Relaxed crystal structures

MgC4N6 (Pnnm), relaxed in r2SCAN+rVV10:
{"group": "Pnnm", "cell": {"a": 5.964, "b": 7.066, "c": 7.47}, "sites": [["Mg", "2a", 0, 0, 0], ["N", "8h", 0.215, 0.0927, 0.2072], ["C", "8h", 0.268, 0.1447, 0.3485], ["N", "4g", 0.3385, 0.2144, 0.5]]}

CaC4N6 (Pnnm), relaxed in r2SCAN+rVV10:
{"group": "Pnnm", "cell": {"a": 6.151, "b": 7.656, "c": 8.006}, "sites": [["Ca", "2a", 0, 0, 0], ["N", "8h", 0.2321, 0.0892, 0.2238], ["C", "8h", 0.2796, 0.1346, 0.3577], ["N", "4g", 0.3454, 0.1979, 0.5]]}
